Relaxed structures from a DFT study of interstitial H at the intrinsic stacking fault on (111) in BN (F-43m)

They can include metastable forms and reference structures, such as a clean host or a free molecule. Learned potentials proposed many of the starting structures, and made any amorphous part.

A guest at one site (B132HN132, charge +1), relaxed in r2SCAN:
265
Lattice="7.6573 -4.4209 0 0 8.8419 0 0 0 22.9619" pbc="T T T"
N 3.831 -2.212 1.542
N 6.383 -2.212 1.542
N 0.003 -0.001 1.542
N 2.555 -0.001 1.542
N 5.107 -0.001 1.542
N 1.279 2.209 1.542
N 3.831 2.209 1.542
N 6.384 2.21 1.542
N 0.002 4.42 1.542
N 2.555 4.42 1.542
N 5.107 4.42 1.542
N 1.279 6.63 1.542
B 5.108 -2.949 2.061
B 1.28 -0.738 2.06
B 3.832 -0.738 2.061
B 6.384 -0.738 2.061
B 0.003 1.472 2.061
B 2.556 1.472 2.06
B 5.108 1.472 2.06
B 1.279 3.682 2.06
B 3.832 3.683 2.061
B 6.385 3.683 2.06
B 0.003 5.893 2.061
B 2.556 5.893 2.061
N 5.11 -2.95 3.626
N 1.282 -0.74 3.625
N 3.835 -0.74 3.626
N 6.387 -0.739 3.626
N 0.006 1.471 3.626
N 2.558 1.471 3.626
N 5.111 1.471 3.626
N 1.282 3.681 3.626
N 3.834 3.681 3.626
N 6.387 3.682 3.625
N 0.006 5.892 3.626
N 2.558 5.891 3.626
B 6.387 -3.687 4.142
B 2.559 -1.477 4.141
B 5.112 -1.477 4.143
B 1.283 0.734 4.141
B 3.836 0.734 4.141
B 6.388 0.734 4.142
B 0.006 2.944 4.142
B 2.559 2.944 4.141
B 5.112 2.945 4.141
B 1.283 5.154 4.141
B 3.835 5.154 4.142
B 0.007 7.365 4.141
N 6.39 -3.688 5.711
N 2.562 -1.479 5.709
N 5.114 -1.478 5.712
N 1.285 0.733 5.71
N 3.839 0.733 5.709
N 6.39 0.733 5.712
N 0.009 2.943 5.711
N 2.561 2.943 5.71
N 5.115 2.944 5.709
N 1.285 5.152 5.71
N 3.837 5.153 5.712
N 0.009 7.364 5.71
B 3.838 -2.216 6.225
B 6.391 -2.215 6.226
B 0.009 -0.004 6.223
B 2.564 -0.006 6.221
B 5.115 -0.004 6.225
B 1.286 2.206 6.223
B 3.841 2.207 6.221
B 6.392 2.207 6.224
B 0.009 4.416 6.225
B 2.561 4.415 6.225
B 5.114 4.417 6.225
B 1.286 6.624 6.221
N 3.84 -2.217 7.798
N 6.394 -2.217 7.802
N 0.012 -0.006 7.796
N 2.567 -0.007 7.789
N 5.118 -0.005 7.797
N 1.289 2.204 7.796
N 3.846 2.207 7.789
N 6.394 2.208 7.798
N 0.01 4.415 7.799
N 2.562 4.413 7.799
N 5.116 4.417 7.799
N 1.288 6.621 7.79
B 5.116 -2.953 8.311
B 3.842 -0.743 8.307
B 6.392 -0.742 8.31
B 0.015 1.466 8.307
B 2.576 1.47 8.293
B 5.121 1.47 8.307
B 1.285 3.677 8.31
B 3.841 3.679 8.309
B 6.392 3.681 8.31
B 0.012 5.889 8.31
B 2.564 5.886 8.309
B 1.291 8.09 8.294
N 5.118 -2.952 9.888
N 3.843 -0.744 9.882
N 6.392 -0.745 9.888
N 0.027 1.458 9.899
N 2.586 1.468 9.855
N 5.125 1.471 9.88
N 1.282 3.674 9.892
N 3.84 3.678 9.884
N 6.393 3.686 9.891
N 0.012 5.891 9.885
N 2.564 5.883 9.883
N 1.297 8.082 9.858
B 1.347 0.695 10.329
B 6.393 -3.684 10.398
B 5.111 -1.478 10.402
B 3.86 0.732 10.393
B 6.396 0.736 10.402
B 0.002 2.938 10.393
B 2.565 2.941 10.397
B 5.116 2.945 10.406
B 3.836 5.149 10.402
B 1.284 5.151 10.407
B 0.01 7.365 10.4
B 2.568 7.351 10.397
N 1.475 0.65 11.896
N 5.095 -1.471 11.994
N 7.629 -1.471 12.006
N 3.882 0.737 11.984
N 6.393 0.746 11.989
H 0.846 1.423 11.986
N 2.556 2.933 11.985
N 5.113 2.953 11.991
N 1.275 5.147 11.991
N 3.818 5.151 11.989
N 6.355 5.166 12.004
N 0.005 7.378 11.986
N 2.558 7.353 11.985
B 3.83 -0.737 12.52
B 6.341 -0.694 12.535
B 2.65 1.464 12.509
B 5.126 1.482 12.521
B 1.282 3.685 12.537
B 3.83 3.682 12.522
B 6.379 3.679 12.534
B 0.006 5.895 12.523
B 2.546 5.886 12.521
B 5.043 5.902 12.532
B 1.287 8.072 12.516
B 7.295 -2.777 12.678
N 7.6 -2.921 14.106
N 1.266 -0.727 14.08
N 3.82 -0.732 14.092
N 6.363 -0.718 14.101
N 2.548 1.474 14.077
N 5.1 1.481 14.094
N 7.651 1.481 14.093
N 1.267 3.686 14.097
N 3.818 3.687 14.092
N 6.371 3.689 14.099
N 2.54 5.898 14.093
N 5.078 5.898 14.101
B 2.546 -1.47 14.621
B 5.086 -1.465 14.633
B 7.642 -1.439 14.648
B 1.278 0.735 14.604
B 3.826 0.738 14.624
B 6.37 0.753 14.63
B 2.547 2.95 14.622
B 5.092 2.949 14.627
B 7.648 2.952 14.624
B 1.267 5.167 14.626
B 3.807 5.159 14.629
B 6.339 5.148 14.652
N 2.542 -1.468 16.173
N 5.094 -1.468 16.18
N 7.646 -1.463 16.183
N 1.262 0.745 16.159
N 3.82 0.741 16.175
N 6.372 0.745 16.18
N 2.543 2.949 16.174
N 5.094 2.952 16.179
N 7.65 2.953 16.175
N 1.267 5.163 16.178
N 3.815 5.161 16.18
N 6.364 5.161 16.185
B 6.368 -2.204 16.71
B 2.544 0.005 16.698
B 5.096 0.006 16.707
B 7.648 0.011 16.71
B 1.268 2.216 16.701
B 3.82 2.214 16.705
B 6.372 2.217 16.706
B 2.542 4.424 16.705
B 5.089 4.422 16.711
B 7.648 4.424 16.702
B 1.268 6.636 16.704
B 3.817 6.635 16.706
N 7.651 -4.417 18.255
N 6.373 -2.206 18.259
N 2.544 0.005 18.253
N 5.097 0.004 18.258
N 7.65 0.005 18.26
N 1.269 2.213 18.255
N 3.821 2.213 18.258
N 6.375 2.215 18.259
N 2.544 4.423 18.258
N 5.096 4.424 18.261
N 1.269 6.635 18.257
N 3.82 6.635 18.258
B 7.651 -2.944 18.783
B 1.27 -0.733 18.782
B 3.821 -0.733 18.782
B 6.374 -0.733 18.785
B 2.546 1.477 18.782
B 5.098 1.477 18.784
B 7.651 1.478 18.785
B 1.27 3.687 18.784
B 3.821 3.686 18.785
B 6.375 3.688 18.784
B 2.545 5.897 18.784
B 5.097 5.898 18.785
N 5.1 -2.945 20.34
N 7.653 -2.945 20.338
N 1.272 -0.734 20.338
N 3.824 -0.734 20.338
N 6.377 -0.735 20.34
N 2.548 1.475 20.338
N 5.101 1.476 20.339
N 7.653 1.476 20.34
N 1.272 3.686 20.339
N 3.824 3.686 20.34
N 6.377 3.687 20.339
N 2.548 5.896 20.339
B 6.378 -3.682 20.862
B 2.549 -1.472 20.862
B 5.101 -1.472 20.863
B 7.654 -1.472 20.863
B 1.273 0.738 20.862
B 3.825 0.739 20.862
B 6.378 0.739 20.863
B 2.549 2.949 20.863
B 5.102 2.949 20.863
B 7.654 2.949 20.863
B 1.273 5.159 20.863
B 3.825 5.159 20.863
N 6.38 -3.683 22.421
N 2.552 -1.473 22.421
N 5.104 -1.473 22.421
N 7.656 -1.473 22.421
N 1.275 0.737 22.421
N 3.828 0.737 22.421
N 6.38 0.737 22.421
N 2.551 2.947 22.421
N 5.104 2.948 22.421
N 1.275 5.158 22.421
N 3.828 5.158 22.421
N -0.001 7.369 22.421
B 3.828 -2.21 22.942
B 6.381 -2.21 22.942
B 0 0 22.942
B 2.552 0 22.942
B 5.105 0 22.942
B 1.276 2.21 22.942
B 3.829 2.211 22.942
B 6.381 2.211 22.942
B 0 4.421 22.942
B 2.552 4.421 22.942
B 5.105 4.421 22.942
B 1.276 6.631 22.942

A guest at one site (B132HN132, charge +1), relaxed in r2SCAN:
265
Lattice="7.6573 -4.4209 0 0 8.8419 0 0 0 22.9619" pbc="T T T"
N 3.832 -2.211 1.54
N 6.384 -2.21 1.54
N 0.004 0 1.54
N 2.556 0 1.54
N 5.109 0 1.54
N 1.28 2.21 1.54
N 3.833 2.211 1.54
N 6.385 2.21 1.54
N 0.004 4.421 1.54
N 2.556 4.421 1.54
N 5.109 4.421 1.54
N 1.28 6.631 1.54
B 5.108 -2.947 2.055
B 1.28 -0.737 2.054
B 3.833 -0.737 2.054
B 6.385 -0.737 2.055
B 0.004 1.474 2.054
B 2.557 1.474 2.054
B 5.109 1.474 2.055
B 1.28 3.684 2.054
B 3.833 3.684 2.055
B 6.385 3.684 2.054
B 0.004 5.894 2.055
B 2.556 5.894 2.055
N 5.109 -2.948 3.622
N 1.281 -0.738 3.62
N 3.834 -0.738 3.621
N 6.385 -0.737 3.622
N 0.004 1.473 3.621
N 2.558 1.473 3.62
N 5.111 1.473 3.622
N 1.281 3.683 3.621
N 3.834 3.684 3.622
N 6.386 3.683 3.621
N 0.005 5.893 3.622
N 2.557 5.893 3.622
B 6.385 -3.685 4.133
B 2.558 -1.476 4.133
B 5.109 -1.474 4.135
B 1.282 0.736 4.13
B 3.836 0.736 4.133
B 6.386 0.736 4.136
B 0.004 2.947 4.133
B 2.559 2.947 4.132
B 5.111 2.947 4.134
B 1.281 5.155 4.134
B 3.834 5.157 4.136
B 0.005 7.366 4.132
N 6.385 -3.685 5.702
N 2.559 -1.478 5.702
N 5.11 -1.474 5.706
N 1.283 0.735 5.698
N 3.837 0.736 5.702
N 6.387 0.735 5.708
N 0.005 2.947 5.702
N 2.56 2.947 5.702
N 5.113 2.947 5.705
N 1.282 5.154 5.705
N 3.835 5.156 5.708
N 0.006 7.364 5.702
B 3.836 -2.213 6.22
B 6.384 -2.21 6.211
B 2.563 -0.004 6.202
B 5.113 -0.001 6.22
B 1.283 2.213 6.203
B 3.84 2.212 6.209
B 6.387 2.208 6.22
B 0.006 4.42 6.22
B 2.559 4.42 6.22
B 5.11 4.42 6.22
B 1.283 6.624 6.209
B 0.003 8.838 6.203
N 3.837 -2.213 7.796
N 6.385 -2.21 7.785
N 2.564 -0.005 7.772
N 5.113 -0.003 7.796
N 1.284 2.212 7.773
N 3.842 2.212 7.782
N 6.388 2.209 7.796
N 0.007 4.42 7.796
N 2.559 4.419 7.796
N 5.111 4.419 7.796
N 1.283 6.622 7.782
N 0.004 8.837 7.773
B 7.651 -2.942 8.247
B 2.58 1.482 8.247
B 1.285 8.081 8.247
B 3.843 -0.743 8.308
B 6.39 -0.736 8.313
B 5.115 1.47 8.312
B 1.283 3.689 8.308
B 3.835 3.685 8.312
B 6.382 3.679 8.308
B 0.004 5.892 8.312
B 2.563 5.891 8.312
B 5.111 5.89 8.313
N 1.288 -0.742 9.846
N 0.017 1.466 9.848
N 2.565 1.469 9.846
N 5.119 -2.951 9.886
N 3.838 -0.74 9.883
N 6.393 -0.744 9.886
N 5.108 1.47 9.884
N 1.281 3.684 9.884
N 3.83 3.679 9.884
N 6.386 3.683 9.884
N 0.007 5.899 9.884
N 2.559 5.897 9.884
B 1.315 0.716 9.971
B 2.573 -1.477 10.41
B 5.116 -1.478 10.416
B 3.844 0.724 10.41
B 6.387 0.736 10.414
B 5.105 2.943 10.415
B 7.65 2.946 10.41
B 0.013 2.957 10.413
B 2.552 2.958 10.41
B 6.38 5.145 10.413
B 1.282 5.163 10.415
B 3.834 5.156 10.414
H 0.935 0.936 11.29
N 6.39 -3.679 12
N 2.548 -1.466 11.988
N 5.104 -1.471 11.99
N 3.822 0.74 11.988
N 6.382 0.739 11.988
N 0.002 2.94 12
N 2.551 2.943 11.988
N 5.107 2.95 11.989
N 1.277 5.157 11.989
N 3.829 5.159 11.988
N 0.005 7.375 11.988
N 1.264 0.746 12.212
B 5.099 -2.944 12.528
B 3.828 -0.734 12.527
B 6.377 -0.731 12.528
B 5.107 1.477 12.525
B 1.276 3.687 12.531
B 3.832 3.688 12.525
B 6.38 3.686 12.531
B 0 5.893 12.525
B 2.552 5.894 12.525
B 7.609 -2.917 12.63
B 2.578 1.495 12.566
B 1.272 8.075 12.566
N 5.1 -2.944 14.096
N 7.634 -2.932 14.148
N 3.826 -0.733 14.095
N 6.378 -0.731 14.096
N 2.561 1.482 14.118
N 5.104 1.477 14.093
N 7.656 1.476 14.093
N 1.275 3.686 14.098
N 3.828 3.688 14.093
N 6.381 3.688 14.098
N 2.551 5.896 14.093
N 1.275 8.097 14.118
B 5.102 -1.47 14.626
B 7.65 -1.458 14.647
B 3.834 0.739 14.634
B 6.379 0.741 14.625
B 5.103 2.95 14.625
B 7.652 2.945 14.635
B 2.554 2.956 14.635
B 1.275 5.161 14.625
B 3.826 5.16 14.625
B 6.366 5.159 14.647
B 2.555 7.366 14.634
B 1.275 0.74 14.652
N 2.554 -1.473 16.184
N 5.104 -1.471 16.18
N 7.655 -1.464 16.19
N 1.276 0.739 16.19
N 3.83 0.738 16.183
N 6.38 0.741 16.18
N 5.103 2.949 16.18
N 7.654 2.948 16.184
N 2.552 2.953 16.184
N 1.275 5.162 16.18
N 3.827 5.16 16.18
N 6.374 5.158 16.19
B 3.829 -2.209 16.707
B 6.378 -2.207 16.711
B 2.555 0.001 16.71
B 5.106 0.002 16.707
B 7.656 0.007 16.71
B 1.276 2.217 16.712
B 3.829 2.213 16.707
B 6.379 2.212 16.707
B 2.551 4.425 16.707
B 5.1 4.422 16.71
B 7.654 4.421 16.712
B 1.276 6.633 16.707
N 3.829 -2.209 18.261
N 6.38 -2.208 18.263
N -0.001 0.002 18.263
N 2.553 0.002 18.263
N 5.106 0.002 18.261
N 1.276 2.213 18.263
N 3.829 2.212 18.261
N 6.38 2.212 18.262
N 0 4.425 18.263
N 2.552 4.424 18.262
N 5.103 4.422 18.263
N 1.276 6.634 18.261
B 5.105 -2.946 18.785
B 1.277 -0.735 18.785
B 3.83 -0.735 18.784
B 6.381 -0.734 18.785
B 0 1.476 18.785
B 2.553 1.476 18.785
B 5.105 1.475 18.784
B 1.276 3.687 18.785
B 3.828 3.686 18.785
B 6.38 3.685 18.785
B 0 5.897 18.785
B 2.553 5.897 18.784
N 5.106 -2.946 20.342
N 1.278 -0.735 20.341
N 3.83 -0.736 20.341
N 6.382 -0.735 20.342
N 0.001 1.475 20.341
N 2.554 1.475 20.341
N 5.106 1.475 20.341
N 1.277 3.686 20.341
N 3.829 3.685 20.341
N 6.382 3.685 20.341
N 0.001 5.897 20.341
N 2.554 5.896 20.341
B 6.382 -3.683 20.861
B 2.554 -1.472 20.861
B 5.106 -1.472 20.861
B 1.278 0.738 20.861
B 3.83 0.738 20.861
B 6.383 0.738 20.861
B 0.001 2.949 20.861
B 2.554 2.949 20.861
B 5.106 2.948 20.861
B 1.278 5.159 20.861
B 3.83 5.159 20.861
B 0.001 7.37 20.861
N 6.383 -3.683 22.421
N 2.555 -1.473 22.421
N 5.107 -1.473 22.421
N 1.279 0.737 22.421
N 3.831 0.738 22.421
N 6.384 0.738 22.421
N 0.002 2.948 22.421
N 2.555 2.948 22.421
N 5.107 2.948 22.421
N 1.279 5.158 22.421
N 3.831 5.158 22.421
N 0.002 7.369 22.421
B 3.831 -2.21 22.938
B 6.384 -2.21 22.939
B 0.003 0.001 22.938
B 2.555 0 22.938
B 5.108 0.001 22.938
B 1.279 2.211 22.938
B 3.832 2.211 22.939
B 6.384 2.211 22.938
B 0.003 4.421 22.938
B 2.555 4.421 22.938
B 5.108 4.422 22.938
B 1.279 6.632 22.939

A guest at one site (B132HN132, charge +1), relaxed in r2SCAN:
265
Lattice="7.6573 -4.4209 0 0 8.8419 0 0 0 22.9619" pbc="T T T"
N 7.471 -4.311 1.505
N 3.837 -2.213 1.55
N 6.356 -2.167 1.545
N 5.111 0.014 1.549
N 1.263 2.212 1.548
N 6.375 2.225 1.548
N 2.545 4.413 1.549
N 5.057 4.425 1.545
N 2.579 -0.013 1.552
N 7.656 0.016 1.55
N 3.817 2.207 1.55
N 1.303 6.618 1.552
B 5.098 -2.941 2.074
B 7.604 -2.864 2.063
B 3.887 -0.745 2.08
B 6.378 -0.712 2.072
B 2.546 1.482 2.082
B 5.098 1.479 2.074
B 7.649 1.478 2.082
B 1.27 3.691 2.074
B 3.808 3.678 2.072
B 6.285 3.692 2.063
B 2.59 5.852 2.08
B 1.625 -0.936 2.167
H 0.419 -0.239 2.225
N 5.112 -2.949 3.634
N 1.314 -0.756 3.631
N 3.851 -0.743 3.64
N 6.389 -0.733 3.635
N 0.001 1.475 3.625
N 2.558 1.473 3.633
N 5.109 1.474 3.634
N 1.28 3.684 3.634
N 3.831 3.679 3.635
N 6.382 3.686 3.625
N 0.005 5.894 3.633
N 2.57 5.882 3.64
B 6.383 -3.683 4.161
B 2.606 -1.502 4.192
B 5.124 -1.477 4.168
B 3.84 0.738 4.165
B 6.383 0.735 4.164
B 1.292 0.753 4.158
B 5.105 2.943 4.164
B 7.654 2.929 4.158
B 0.006 2.953 4.164
B 2.558 2.95 4.164
B 3.844 5.146 4.168
B 1.283 5.151 4.165
N 6.389 -3.686 5.714
N 2.567 -1.479 5.722
N 5.116 -1.477 5.719
N 1.283 0.733 5.706
N 3.836 0.735 5.716
N 6.388 0.736 5.716
N 0.007 2.946 5.716
N 2.558 2.945 5.716
N 5.112 2.945 5.716
N 1.283 5.156 5.716
N 3.839 5.153 5.719
N 0.009 7.368 5.706
B 6.39 -2.213 6.245
B 0.006 -0.001 6.239
B 2.562 0 6.243
B 5.113 -0.002 6.245
B 1.283 2.211 6.242
B 3.835 2.21 6.244
B 6.386 2.208 6.242
B 0.006 4.419 6.244
B 2.56 4.418 6.245
B 5.113 4.418 6.245
B 1.283 6.626 6.243
B 3.844 -2.217 6.251
N 3.837 -2.213 7.8
N 6.388 -2.212 7.798
N 0.007 -0.002 7.793
N 2.559 -0.001 7.795
N 5.111 -0.001 7.798
N 1.282 2.208 7.795
N 3.835 2.209 7.797
N 6.388 2.21 7.795
N 0.006 4.42 7.797
N 2.559 4.419 7.798
N 5.112 4.419 7.798
N 1.282 6.63 7.795
B 5.113 -2.949 8.325
B 1.282 -0.738 8.321
B 3.835 -0.738 8.323
B 6.387 -0.738 8.323
B 0.006 1.472 8.322
B 2.558 1.473 8.322
B 5.111 1.473 8.323
B 1.282 3.683 8.323
B 3.835 3.683 8.323
B 6.388 3.683 8.322
B 0.006 5.893 8.322
B 2.559 5.893 8.323
N 5.11 -2.948 9.879
N 1.281 -0.737 9.877
N 3.833 -0.737 9.878
N 6.386 -0.737 9.878
N 0.005 1.473 9.878
N 2.557 1.473 9.878
N 5.11 1.473 9.878
N 1.281 3.683 9.878
N 3.834 3.684 9.878
N 6.387 3.684 9.878
N 0.005 5.894 9.878
N 2.557 5.894 9.878
B 6.386 -3.685 10.407
B 2.557 -1.474 10.406
B 5.11 -1.474 10.407
B 1.281 0.736 10.406
B 3.833 0.737 10.406
B 6.386 0.737 10.407
B 0.005 2.947 10.407
B 2.557 2.947 10.407
B 5.11 2.947 10.407
B 1.281 5.157 10.406
B 3.833 5.157 10.407
B 0.005 7.368 10.406
N 6.384 -3.684 11.977
N 2.556 -1.473 11.977
N 5.108 -1.473 11.977
N 1.279 0.737 11.977
N 3.832 0.737 11.977
N 6.384 0.737 11.977
N 0.003 2.948 11.977
N 2.556 2.948 11.977
N 5.108 2.948 11.977
N 1.279 5.158 11.977
N 3.832 5.158 11.977
N 0.003 7.369 11.977
B 5.108 -2.947 12.506
B 1.279 -0.736 12.506
B 3.831 -0.736 12.506
B 6.384 -0.736 12.506
B 0.003 1.474 12.506
B 2.555 1.474 12.506
B 5.108 1.474 12.506
B 1.279 3.685 12.506
B 3.831 3.685 12.506
B 6.384 3.685 12.506
B 0.003 5.895 12.506
B 2.555 5.895 12.506
N 5.106 -2.946 14.08
N 1.278 -0.735 14.08
N 3.83 -0.735 14.08
N 6.383 -0.735 14.08
N 0.001 1.475 14.08
N 2.554 1.475 14.08
N 5.106 1.475 14.08
N 1.278 3.686 14.08
N 3.83 3.686 14.08
N 6.382 3.686 14.08
N 0.001 5.896 14.08
N 2.554 5.896 14.08
B 6.382 -3.682 14.602
B 2.553 -1.472 14.601
B 5.106 -1.472 14.601
B 1.277 0.739 14.602
B 3.83 0.739 14.601
B 6.382 0.739 14.602
B 0.001 2.949 14.602
B 2.553 2.949 14.602
B 5.106 2.949 14.602
B 1.277 5.16 14.601
B 3.83 5.159 14.601
B 0.001 7.37 14.602
N 6.381 -3.682 16.166
N 2.552 -1.471 16.165
N 5.105 -1.471 16.166
N 1.276 0.739 16.166
N 3.828 0.739 16.166
N 6.381 0.739 16.166
N 0 2.95 16.166
N 2.552 2.95 16.166
N 5.105 2.95 16.166
N 1.276 5.16 16.166
N 3.828 5.16 16.166
N 0 7.371 16.166
B 7.656 -4.418 16.682
B 3.828 -2.208 16.682
B 6.381 -2.208 16.683
B 2.552 0.003 16.682
B 5.104 0.003 16.682
B 1.276 2.213 16.683
B 3.828 2.213 16.683
B 6.38 2.213 16.683
B -0.001 4.424 16.683
B 2.552 4.424 16.682
B 5.104 4.423 16.683
B 1.275 6.634 16.682
N 3.826 -2.207 18.25
N 7.655 -4.417 18.252
N 6.379 -2.207 18.251
N 2.55 0.004 18.251
N 5.103 0.004 18.251
N 7.656 0.004 18.252
N 1.274 2.214 18.252
N 3.826 2.214 18.252
N 6.379 2.214 18.252
N 2.551 4.424 18.251
N 5.103 4.424 18.251
N 1.274 6.635 18.251
B 5.102 -2.943 18.764
B 7.655 -2.943 18.766
B 1.274 -0.733 18.764
B 3.827 -0.733 18.763
B 6.379 -0.733 18.765
B 2.55 1.477 18.765
B 5.102 1.477 18.766
B 7.655 1.478 18.765
B 1.274 3.688 18.766
B 3.826 3.687 18.765
B 6.379 3.687 18.766
B 2.55 5.898 18.763
N 5.1 -2.942 20.334
N 7.654 -2.943 20.339
N 1.273 -0.733 20.338
N 3.825 -0.732 20.335
N 6.378 -0.732 20.337
N 2.548 1.477 20.339
N 5.101 1.478 20.338
N 7.654 1.479 20.339
N 1.273 3.689 20.338
N 3.825 3.688 20.337
N 6.378 3.688 20.339
N 2.549 5.899 20.335
B 6.373 -3.677 20.846
B 2.551 -1.47 20.844
B 5.101 -1.468 20.847
B 1.273 0.741 20.849
B 3.825 0.741 20.849
B 7.654 2.952 20.849
B 1.273 5.162 20.849
B 3.824 5.162 20.847
B 7.654 -1.468 20.851
B 6.377 0.742 20.851
B 2.548 2.952 20.851
B 5.1 2.951 20.851
N 6.369 -3.675 22.418
N 2.553 -1.471 22.421
N 5.099 -1.466 22.42
N 7.653 -1.466 22.425
N 1.272 0.737 22.433
N 3.822 0.739 22.425
N 6.377 0.744 22.425
N 2.546 2.951 22.425
N 5.098 2.951 22.425
N 1.273 5.165 22.425
N 3.821 5.162 22.42
N 0 7.375 22.433
B 7.645 -4.411 22.911
B 3.831 -2.209 22.933
B 6.372 -2.193 22.933
B 2.554 -0.005 22.925
B 5.103 0.008 22.936
B 7.653 0.009 22.94
B 1.27 2.218 22.94
B 3.821 2.213 22.94
B 6.374 2.216 22.94
B 2.547 4.423 22.936
B 5.087 4.424 22.933
B 1.284 6.636 22.925
